Relaxed structures from a DFT study of an interstitial N2 molecule in amorphous In-Zn oxide (In:Zn = 1:5)

They can include metastable forms and reference structures, such as a clean host or a free molecule. Learned potentials proposed many of the starting structures, and made any amorphous part.

A periodic cell (In12N2O78Zn60), relaxed in r2SCAN:
152
Lattice="12.1805 0 0 0 12.1805 0 0 0 12.1805" pbc="T T T"
Zn 1.152 11.991 0.228
O 4.896 10.443 0.299
O 9.463 1.393 0.387
O 0.904 1.793 0.737
Zn 4.984 2.77 0.773
Zn 9.011 9.095 0.956
Zn 6.627 10.815 0.958
O 8.706 7.139 1.107
O 4.285 0.957 1.226
Zn 7.717 1.085 1.166
In 1.217 4.184 1.246
O 11.173 3.922 1.324
O 1.051 6.298 1.271
Zn 10.698 6.94 1.279
In 11.084 1.794 1.439
Zn 2.934 6.712 1.379
O 11.044 8.958 1.438
Zn 7.71 4.497 1.493
O 6.769 2.712 1.568
O 3.335 3.594 1.629
O 4.129 8.201 1.635
O 1.765 10.834 1.641
Zn 0.899 9.048 1.696
Zn 3.596 10.109 1.688
O 6.096 5.681 1.764
Zn 2.666 1.744 2.004
O 7.335 9.304 1.984
Zn 7.032 7.346 2.229
O 9.525 11.425 2.615
O 6.81 12.068 2.605
Zn 4.648 4.712 2.791
Zn 4.937 0.187 3.011
O 10.848 6.356 3.117
Zn 10.787 10.023 3.118
Zn 10.488 4.411 3.165
O 8.527 4.187 3.311
O 3.354 6.012 3.314
Zn 0.65 6.333 3.33
O 1.64 8.182 3.32
O 1.04 4.292 3.361
O 10.962 1.91 3.478
Zn 7.125 2.604 3.452
O 3.865 10.753 3.499
Zn 3.733 7.933 3.581
Zn 1.884 11.267 3.588
O 1.94 1.122 3.659
In 7.902 10.504 3.67
Zn 9.686 0.563 4.014
O 7.424 6.932 4.132
O 0.175 10.406 4.129
O 5.753 3.839 4.165
Zn 9.417 7.123 4.167
O 9.433 9.097 4.284
In 0.536 2.642 4.485
Zn 7.222 5.092 4.63
O 8.07 1.632 4.824
Zn 2.556 5.138 4.923
O 4.842 0.594 4.976
O 11.041 4.026 5.172
O 4.564 8.429 5.213
In 0.999 8.613 5.268
Zn 4.755 10.52 5.27
O 0.96 6.38 5.371
Zn 6.494 8.063 5.423
O 6.756 10.106 5.366
O 2.68 3.172 5.642
O 9.994 11.792 5.626
In 2.825 0.965 5.69
In 9.365 3.003 5.748
Zn 4.676 3.53 5.74
O 2.062 11.147 5.802
Zn 6.509 0.988 5.908
In 12.066 11.484 5.974
O 0.505 1.356 6.105
O 9.966 6.881 6.075
O 4.172 5.421 6.177
Zn 9.788 8.958 6.194
O 7.982 4.419 6.424
In 11.648 5.537 6.55
Zn 3.811 7.302 6.63
O 11.722 9.296 6.595
O 2.206 8.36 6.988
O 5.587 2.399 7.056
O 7.162 7.495 7.124
Zn 6.95 10.312 7.336
Zn 2.843 10.207 7.357
O 4.678 10.835 7.376
O 7.207 0.104 7.523
In 9.305 0.036 7.564
O 9.945 2.163 7.57
In 8.648 6.127 7.602
Zn 11.946 2.166 7.742
Zn 2.407 3.266 7.657
O 0.552 4.004 7.728
O 2.972 1.203 7.803
O 9.12 9.945 7.812
Zn 6.991 3.39 7.896
O 11.395 11.776 8.009
Zn 4.89 0.712 8.065
Zn 4.793 5.142 8.076
O 10.621 5.661 8.427
Zn 11.099 9.936 8.368
O 4.458 7.061 8.472
Zn 1.009 8.345 8.587
O 3.352 4.293 8.924
O 6.682 5.163 8.855
O 1.612 10.322 8.879
Zn 1.976 0.109 9.117
In 6.384 7.456 9.109
O 6.702 9.556 9.149
O 0.576 1.451 9.434
Zn 4.937 10.32 9.401
Zn 0.206 4.822 9.489
Zn 9.541 2.429 9.618
O 7.587 2.517 9.56
O 1.27 6.663 9.622
O 8.589 7.308 9.649
O 9.353 0.389 9.741
O 11.494 8.695 9.683
Zn 8.583 9.39 9.686
Zn 10.556 7.027 9.824
O 5.295 0.012 9.88
Zn 11.396 0.118 9.88
Zn 3.171 7.179 9.883
Zn 7.185 0.589 10.011
N 4.063 2.189 10
O 3.847 9.006 10.334
O 10.991 3.409 10.396
Zn 6.907 4.029 10.578
N 3.304 2.081 10.791
Zn 3.248 4.564 10.803
Zn 2.168 9.893 10.76
Zn 0.535 2.52 10.991
O 2.499 11.817 11.012
O 1.357 4.249 11.277
O 6.263 7.318 11.267
O 9.376 9.825 11.386
O 5.189 4.02 11.477
Zn 8.169 6.691 11.499
Zn 0.784 6.854 11.538
O 11.002 6.342 11.601
Zn 11.42 9.561 11.551
O 11.583 11.564 11.63
O 3.491 6.327 11.676
Zn 9.407 11.81 11.673
Zn 4.337 12.098 11.659
Zn 10.26 4.483 11.829
O 8.295 4.722 11.812
O 1.08 8.79 11.913
O 7.384 12.032 11.851
Zn 4.899 8.556 11.954
Zn 5.353 5.833 12.168

A periodic cell (In12N2O78Zn60), relaxed in HSE06:
152
Lattice="12.1805 0 0 0 12.1805 0 0 0 12.1805" pbc="T T T"
Zn 1.143 11.985 0.231
O 4.895 10.436 0.308
O 9.475 1.369 0.416
O 0.885 1.788 0.739
Zn 4.983 2.767 0.79
Zn 9.02 9.092 0.948
Zn 6.622 10.817 0.96
O 8.713 7.141 1.092
O 4.275 0.957 1.23
Zn 7.722 1.072 1.178
In 1.207 4.191 1.244
O 11.169 3.926 1.313
O 1.053 6.294 1.269
Zn 10.7 6.947 1.279
In 11.082 1.817 1.444
Zn 2.93 6.71 1.379
O 11.041 8.964 1.448
Zn 7.696 4.488 1.485
O 6.771 2.698 1.58
O 3.325 3.604 1.626
O 4.113 8.201 1.639
O 1.765 10.833 1.648
Zn 0.89 9.058 1.697
Zn 3.599 10.111 1.702
O 6.091 5.683 1.758
Zn 2.657 1.756 1.998
O 7.345 9.3 1.973
Zn 7.056 7.335 2.225
O 9.508 11.42 2.646
O 6.805 12.05 2.611
Zn 4.647 4.728 2.8
Zn 4.938 0.189 3.019
O 10.853 6.352 3.114
Zn 10.783 10.031 3.134
Zn 10.496 4.41 3.168
O 8.531 4.2 3.301
O 1.008 4.268 3.347
O 3.333 6.003 3.325
Zn 0.656 6.321 3.33
O 1.627 8.181 3.331
O 10.968 1.908 3.47
Zn 7.137 2.637 3.463
O 3.867 10.757 3.511
Zn 3.715 7.924 3.585
Zn 1.884 11.273 3.593
O 1.947 1.13 3.663
In 7.894 10.485 3.655
Zn 9.69 0.568 4.024
O 7.437 6.932 4.128
O 0.179 10.403 4.142
O 5.759 3.862 4.174
Zn 9.432 7.128 4.168
O 9.428 9.098 4.286
In 0.532 2.626 4.475
Zn 7.246 5.096 4.634
O 8.083 1.655 4.829
O 4.841 0.619 4.977
Zn 2.551 5.138 4.951
O 11.033 4.012 5.182
O 4.576 8.413 5.205
In 0.984 8.602 5.264
Zn 4.766 10.506 5.268
O 0.946 6.372 5.376
Zn 6.506 8.058 5.421
O 6.766 10.098 5.354
O 2.689 3.169 5.641
O 10.019 11.811 5.639
In 2.83 0.974 5.687
Zn 4.681 3.53 5.74
In 9.368 3.002 5.77
O 2.058 11.176 5.8
Zn 6.517 0.999 5.906
In 12.076 11.491 5.978
O 0.504 1.363 6.096
O 9.98 6.881 6.072
O 4.154 5.414 6.199
Zn 9.802 8.965 6.186
O 8.007 4.426 6.439
In 11.644 5.521 6.542
Zn 3.82 7.309 6.634
O 11.731 9.296 6.59
O 2.202 8.363 6.963
O 5.595 2.403 7.06
O 7.166 7.466 7.121
Zn 2.829 10.213 7.337
Zn 6.964 10.321 7.328
O 4.673 10.831 7.365
O 7.23 0.102 7.503
In 9.318 0.035 7.565
O 9.948 2.155 7.57
In 8.669 6.139 7.589
Zn 11.951 2.167 7.738
Zn 2.411 3.264 7.658
O 0.551 4.008 7.723
O 2.974 1.201 7.796
O 9.124 9.946 7.808
Zn 6.99 3.401 7.904
O 11.402 11.774 8.007
Zn 4.884 0.706 8.058
Zn 4.765 5.149 8.096
O 10.626 5.672 8.406
Zn 11.095 9.937 8.353
O 4.463 7.073 8.476
Zn 1.011 8.352 8.575
O 3.332 4.292 8.942
O 6.656 5.155 8.863
O 1.623 10.323 8.873
Zn 1.971 0.114 9.121
In 6.391 7.436 9.099
O 6.701 9.53 9.125
O 0.574 1.457 9.438
Zn 4.95 10.312 9.386
Zn 0.236 4.83 9.48
Zn 9.538 2.426 9.607
O 7.586 2.516 9.562
O 1.278 6.679 9.621
O 8.591 7.293 9.637
O 9.36 0.389 9.734
O 11.492 8.698 9.668
Zn 8.575 9.374 9.678
Zn 10.562 7.029 9.814
O 5.295 0.008 9.874
Zn 11.395 0.126 9.875
Zn 3.182 7.185 9.891
Zn 7.181 0.598 10.025
N 4.04 2.175 10.041
O 3.848 9.014 10.335
O 10.984 3.412 10.389
Zn 6.902 4.023 10.577
N 3.263 2.079 10.804
Zn 3.245 4.56 10.821
Zn 2.171 9.898 10.755
Zn 0.515 2.528 10.996
O 2.493 11.818 11.018
O 1.349 4.25 11.287
O 6.258 7.312 11.253
O 9.37 9.821 11.377
O 5.189 4.007 11.486
Zn 8.161 6.683 11.491
Zn 0.78 6.868 11.537
Zn 11.416 9.563 11.539
O 11.004 6.35 11.593
O 11.585 11.556 11.615
O 3.495 6.327 11.679
Zn 9.41 11.808 11.665
Zn 4.333 12.081 11.66
Zn 10.262 4.493 11.815
O 8.291 4.72 11.809
O 1.076 8.798 11.912
O 7.387 12.033 11.854
Zn 4.888 8.551 11.954
Zn 5.355 5.826 12.159
